Relaxed surfaces of MgHfNbN3 (Imm2)

Miller indices refer to the conventional cell with roughly a = 3.1 Å, b = 4.4 Å, c = 9.4 Å. A slab's termination, or an adsorbate's site, needn't be the most stable one. Unless it was free, the lattice is the bulk crystal's, which may come from another functional.

A (103) slab (5 Hf, 5 Mg, 15 N and 5 Nb atoms), relaxed in PBEsol with the first 6 atoms held:
30
Lattice="4.3675 0 0 -2.1837 6.6203 0 0 0 23.8578" pbc="T T F"
Hf 0 0.088 11.945
N 2.184 0.083 11.94
N 0 2.279 11.929
Mg 2.184 2.279 11.929
Nb 0 4.472 11.916
N 2.184 4.469 11.913
N 2.184 0.013 7.441
N 0 2.201 7.495
N 2.184 4.32 7.456
Mg 2.184 6.592 7.48
Hf 0 4.455 7.612
Nb 2.184 2.12 7.687
Nb 2.184 0.024 9.697
Hf 0 2.201 9.709
N 0 4.421 9.693
Mg 2.184 4.446 9.735
N 2.184 6.612 9.712
N 2.184 2.26 9.762
N 0 0.058 14.124
Mg 2.184 0.077 14.111
N 0 4.493 14.108
Hf 2.184 4.495 14.147
Nb 0 2.242 14.221
N 2.184 2.275 14.164
Nb 0 0.172 16.153
N 2.184 0.141 16.347
Hf 2.184 2.33 16.3
N 2.184 4.542 16.327
Mg 0 4.561 16.362
N 0 2.324 16.495

A (010) slab (5 Hf, 5 Mg, 15 N and 5 Nb atoms), relaxed in PBEsol:
30
Lattice="3.0954 0 0 0 9.4381 0 0 0 23.735" pbc="T T F"
N 1.548 1.673 7.446
N 1.548 4.693 7.432
Mg 0 9.429 7.45
N 1.548 7.812 7.507
Hf 0 6.275 7.591
Nb 0 3.149 7.672
N 0 6.265 9.634
Hf 1.548 1.52 9.712
N 0 3.18 9.679
Mg 1.548 4.726 9.72
N 0 9.432 9.655
Nb 1.548 7.897 9.759
Mg 0 0.011 11.867
N 1.548 1.518 11.867
Nb 0 3.157 11.867
N 1.548 4.733 11.867
Hf 0 6.276 11.867
N 1.548 7.93 11.867
Hf 1.548 1.52 14.023
Mg 1.548 4.726 14.015
Nb 1.548 7.897 13.976
N 0 3.18 14.056
N 0 6.265 14.101
N 0 9.432 14.08
Nb 0 3.149 16.063
Hf 0 6.275 16.144
N 1.548 7.812 16.228
N 1.548 1.673 16.289
N 1.548 4.693 16.303
Mg 0 9.429 16.285
